Relaxed structures: Cmcm TiSi2(001) on P-62m Pd2Si(10-10)

2 cells of TiSi2(001) on 2 of Pd2Si(10-10), with [100] along [0001]; the film is strained by −0.9% and −4.2% in the plane and +1.2% along its normal. The learned potential PET-MAD placed the film on the substrate, for up to three pairs of terminations. DFT then relaxed up to 6 Å on each side of the interface, with the rest of the substrate held and the rest of the film rigid, and the same atoms of each slab alone.

The interface (36 Pd, 46 Si and 14 Ti atoms), relaxed in r2SCAN+rVV10:
96
Lattice="3.4917 0 0 0 12.9312 0 0 0 40.96" pbc="T T F"
Pd 3.489 4.78 6.563
Pd 3.489 11.245 6.563
Si 1.745 3.169 6.823
Si 1.745 9.635 6.823
Pd 1.743 0.768 7.038
Pd 1.743 7.233 7.038
Pd 3.49 2.493 8.525
Si 3.489 6.455 8.505
Pd 3.49 8.958 8.525
Si 3.489 12.921 8.505
Pd 1.744 4.771 8.693
Pd 1.744 11.237 8.693
Pd 1.744 0.859 10.04
Pd 1.744 7.324 10.04
Si 1.753 3.208 10.464
Si 1.753 9.674 10.464
Pd 3.491 5.247 10.832
Pd 3.491 11.713 10.832
Pd 0 1.961 11.956
Pd 0 8.426 11.956
Si 1.746 0 12.292
Si 1.746 6.466 12.292
Pd 1.746 4.089 12.676
Pd 1.746 10.555 12.676
Pd 1.746 1.52 14.159
Si 0 3.233 14.159
Pd 0 5.777 14.159
Pd 1.746 7.986 14.159
Si 0 9.698 14.159
Pd 0 12.242 14.159
Pd 1.746 4.089 15.642
Pd 1.746 10.555 15.642
Si 1.746 0 16.025
Si 1.746 6.466 16.025
Pd 0 1.961 16.362
Pd 0 8.426 16.362
Pd 0 11.782 17.449
Pd 0 5.126 17.616
Si 1.746 9.66 17.828
Si 1.746 3.266 17.913
Pd 1.746 0.919 18.3
Pd 1.746 7.268 18.262
Pd 1.746 11.243 19.602
Si 0 0.003 19.714
Si 0.001 6.462 19.748
Pd 0 8.992 19.656
Pd 0 2.522 19.846
Pd 1.746 4.748 19.863
Pd 1.746 0.694 21.289
Pd 1.747 7.361 21.262
Si 1.746 9.636 21.418
Si 1.746 3.199 21.669
Pd 0 11.288 21.785
Pd 0.001 5.319 22.08
Si 1.747 6.404 23.45
Ti 0.002 8.55 23.521
Si 1.747 10.603 23.644
Si 0.002 12.793 23.616
Si 0.002 3.629 23.677
Ti 1.748 1.825 23.824
Ti 0.002 5.781 25.329
Si 1.748 7.865 25.308
Si 1.748 3.832 25.4
Si 0.002 10.319 25.407
Si 0.002 1.32 25.494
Ti 1.748 12.263 25.54
Ti 1.748 1.934 27.243
Si 0.002 3.879 27.215
Si 1.748 6.324 27.164
Ti 0.002 8.371 27.192
Si 1.748 10.308 27.207
Si 0.002 12.74 27.281
Si 0.002 1.391 29.022
Si 1.747 3.824 29.023
Ti 0.003 5.77 29.022
Si 1.747 7.857 29.022
Si 0.001 10.29 29.023
Ti 1.749 12.235 29.022
Ti 1.748 1.925 30.783
Si 0.003 3.862 30.794
Si 1.748 6.29 30.793
Ti 0.002 8.391 30.783
Si 1.749 10.328 30.794
Si 0.002 12.756 30.793
Si 0.002 1.381 32.593
Si 1.75 3.839 32.621
Ti 0.003 5.788 32.568
Si 1.748 7.847 32.593
Si 0.004 10.304 32.621
Ti 1.749 12.253 32.568
Ti 1.749 1.913 34.331
Ti 0.003 8.379 34.331
Si 0.006 3.91 34.358
Si 1.752 10.376 34.358
Si 1.745 6.396 34.485
Si 3.491 12.861 34.485

The strained slab of Cmcm TiSi2(001) alone (28 Si and 14 Ti atoms), relaxed in r2SCAN+rVV10:
42
Lattice="3.4917 0 0 0 12.9312 0 0 0 24" pbc="T T F"
Si 0.873 0.204 6.513
Si 2.619 6.669 6.513
Si 2.619 2.68 6.606
Si 0.873 9.145 6.606
Ti 0.873 4.673 6.652
Ti 2.619 11.139 6.652
Si 0.873 2.735 8.336
Si 2.619 9.201 8.336
Ti 2.619 0.786 8.41
Si 2.619 5.212 8.384
Ti 0.873 7.252 8.41
Si 0.873 11.678 8.384
Si 0.873 0.283 10.204
Si 2.619 2.725 10.188
Ti 0.873 4.669 10.205
Si 2.619 6.749 10.204
Si 0.873 9.191 10.188
Ti 2.619 11.134 10.205
Ti 2.62 0.814 12.002
Si 0.872 2.76 12.003
Si 2.619 5.193 12.001
Ti 0.874 7.28 12.002
Si 2.618 9.225 12.003
Si 0.873 11.658 12.001
Si 0.873 0.294 13.773
Si 2.62 2.722 13.774
Ti 0.873 4.659 13.762
Si 2.619 6.759 13.773
Si 0.874 9.188 13.774
Ti 2.619 11.124 13.762
Ti 2.62 0.796 15.548
Ti 0.874 7.262 15.548
Si 0.875 2.745 15.601
Si 2.619 5.203 15.573
Si 2.621 9.211 15.601
Si 0.874 11.669 15.573
Si 2.623 2.674 17.338
Ti 0.874 4.671 17.311
Si 0.877 9.139 17.338
Ti 2.62 11.136 17.311
Si 0.87 0.188 17.465
Si 2.616 6.654 17.465

The interface (36 Pd, 46 Si and 14 Ti atoms), relaxed in r2SCAN+rVV10:
96
Lattice="3.4917 0 0 0 12.9312 0 0 0 40.96" pbc="T T F"
Pd 1.746 1.715 6.616
Pd 1.746 8.18 6.616
Si 0.001 3.35 6.678
Si 0.001 9.816 6.678
Pd 0.002 5.903 6.941
Pd 0.002 12.369 6.941
Pd 1.746 4.128 8.117
Pd 1.746 10.594 8.117
Si 1.748 0.089 8.451
Si 1.748 6.555 8.451
Pd 3.491 2.016 8.865
Pd 3.491 8.481 8.865
Pd 0 5.158 10.046
Pd 0 11.624 10.046
Si 1.749 3.237 10.366
Si 1.749 9.702 10.366
Pd 1.746 0.843 10.722
Pd 1.746 7.308 10.722
Si 0 0 12.212
Pd 0 2.544 12.212
Pd 1.746 4.753 12.212
Si 0 6.466 12.212
Pd 0 9.009 12.212
Pd 1.746 11.219 12.212
Pd 1.746 0.856 13.695
Pd 1.746 7.322 13.695
Si 1.746 3.233 14.078
Si 1.746 9.698 14.078
Pd 0 5.194 14.415
Pd 0 11.659 14.415
Pd 0 1.961 15.608
Pd 0 8.426 15.608
Si 1.746 0 15.945
Si 1.746 6.466 15.945
Pd 1.746 4.089 16.328
Pd 1.746 10.555 16.328
Pd 1.804 1.5 17.768
Si 0.007 3.21 17.813
Pd 1.687 7.965 17.769
Si 3.485 9.675 17.812
Pd 3.428 5.73 17.891
Pd 0.064 12.196 17.888
Pd 1.689 3.983 19.381
Pd 1.803 10.45 19.378
Si 1.563 6.408 19.681
Si 1.931 12.873 19.68
Pd 0.171 1.706 19.921
Pd 3.32 8.174 19.922
Pd 3.256 5.39 21.163
Pd 0.242 11.853 21.167
Si 0.986 3.21 21.602
Si 2.495 9.679 21.601
Pd 2.219 1.039 22.082
Pd 1.274 7.507 22.082
Si 0.615 0.163 23.437
Si 2.877 6.63 23.437
Si 2.656 2.865 23.561
Ti 0.971 4.709 23.636
Si 0.832 9.331 23.562
Ti 2.517 11.175 23.637
Ti 2.554 0.848 25.332
Si 0.881 2.785 25.329
Ti 0.936 7.313 25.333
Si 2.608 9.251 25.329
Si 2.679 5.276 25.357
Si 0.811 11.741 25.358
Si 0.846 0.342 27.146
Si 2.62 2.756 27.141
Ti 0.893 4.702 27.146
Si 2.645 6.808 27.146
Si 0.869 9.222 27.141
Ti 2.596 11.168 27.146
Ti 2.619 0.858 28.948
Si 0.871 2.803 28.949
Si 2.617 5.236 28.948
Ti 0.873 7.323 28.948
Si 2.617 9.269 28.949
Si 0.872 11.702 28.948
Si 0.872 0.337 30.719
Si 2.619 2.765 30.72
Ti 0.872 4.702 30.709
Si 2.618 6.803 30.719
Si 0.873 9.231 30.72
Ti 2.618 11.168 30.709
Ti 2.619 0.84 32.494
Si 0.874 2.789 32.547
Si 2.618 5.247 32.519
Ti 0.873 7.305 32.494
Si 2.62 9.254 32.547
Si 0.872 11.712 32.519
Si 2.622 2.717 34.284
Ti 0.873 4.714 34.257
Si 0.876 9.183 34.284
Ti 2.619 11.18 34.257
Si 0.869 0.232 34.411
Si 2.615 6.697 34.411

The interface (36 Pd, 46 Si and 14 Ti atoms), relaxed in r2SCAN+rVV10:
96
Lattice="3.4917 0 0 0 12.9312 0 0 0 43.2" pbc="T T F"
Pd 1.741 4.073 7.585
Pd 1.741 10.538 7.585
Si 1.747 6.448 8.004
Si 1.747 12.914 8.004
Pd 3.491 1.794 8.254
Pd 3.491 8.26 8.254
Pd 3.491 5.278 9.419
Pd 3.491 11.744 9.419
Si 1.752 3.245 9.721
Si 1.752 9.711 9.721
Pd 1.745 0.9 10.239
Pd 1.745 7.366 10.239
Pd 1.746 4.751 11.608
Pd 1.746 11.217 11.608
Pd 0 2.581 11.691
Si 0 6.459 11.666
Pd 0 9.047 11.691
Si 0 12.924 11.666
Pd 1.746 0.856 13.115
Pd 1.746 7.322 13.115
Si 1.746 3.233 13.499
Si 1.746 9.698 13.499
Pd 0 5.194 13.835
Pd 0 11.659 13.835
Pd 0 1.961 15.029
Pd 0 8.426 15.029
Si 1.746 0 15.365
Si 1.746 6.466 15.365
Pd 1.746 4.089 15.749
Pd 1.746 10.555 15.749
Pd 1.746 1.52 17.232
Si 0 3.233 17.232
Pd 0 5.777 17.232
Pd 1.746 7.986 17.232
Si 0 9.698 17.232
Pd 0 12.242 17.232
Pd 1.745 4.053 18.696
Pd 1.745 10.594 18.724
Si 1.75 6.407 19.001
Si 1.746 12.926 19.108
Pd 3.49 8.457 19.413
Pd 0 1.896 19.462
Pd 3.49 4.994 20.704
Si 1.746 3.208 20.941
Si 1.742 9.657 20.909
Pd 3.49 11.48 20.853
Pd 1.743 7.196 21.193
Pd 1.745 0.751 21.39
Pd 0.001 2.612 22.536
Pd 3.487 8.889 22.499
Si 3.489 6.543 22.691
Si 3.487 12.84 22.921
Pd 1.743 4.86 22.966
Pd 1.74 10.949 23.164
Ti 1.734 7.618 24.717
Si 3.482 9.799 24.66
Si 1.73 3.393 24.821
Si 3.48 5.542 24.86
Si 1.732 12.523 24.905
Ti 3.477 1.407 25.008
Si 3.479 8.312 26.509
Ti 1.734 10.393 26.542
Si 1.734 5.862 26.619
Si 3.479 12.342 26.622
Si 1.732 1.923 26.693
Ti 3.478 3.907 26.756
Si 3.478 5.869 28.416
Ti 1.733 7.806 28.401
Si 3.479 9.849 28.373
Si 1.732 12.296 28.429
Ti 3.478 1.307 28.452
Si 1.733 3.429 28.491
Si 1.732 1.851 30.232
Ti 3.479 3.939 30.232
Si 1.732 5.884 30.233
Si 3.478 8.317 30.232
Ti 1.733 10.404 30.232
Si 3.478 12.35 30.233
Ti 3.478 1.317 31.993
Si 1.733 3.418 32.003
Si 3.48 5.846 32.004
Ti 1.733 7.783 31.993
Si 3.479 9.884 32.003
Si 1.734 12.312 32.004
Si 1.733 1.862 33.803
Ti 3.48 3.921 33.778
Si 1.735 5.87 33.831
Si 3.479 8.327 33.803
Ti 1.734 10.386 33.778
Si 3.481 12.335 33.831
Ti 3.479 1.33 35.542
Ti 1.734 7.795 35.542
Si 3.482 5.798 35.568
Si 1.736 12.264 35.568
Si 1.73 3.313 35.695
Si 3.476 9.778 35.695
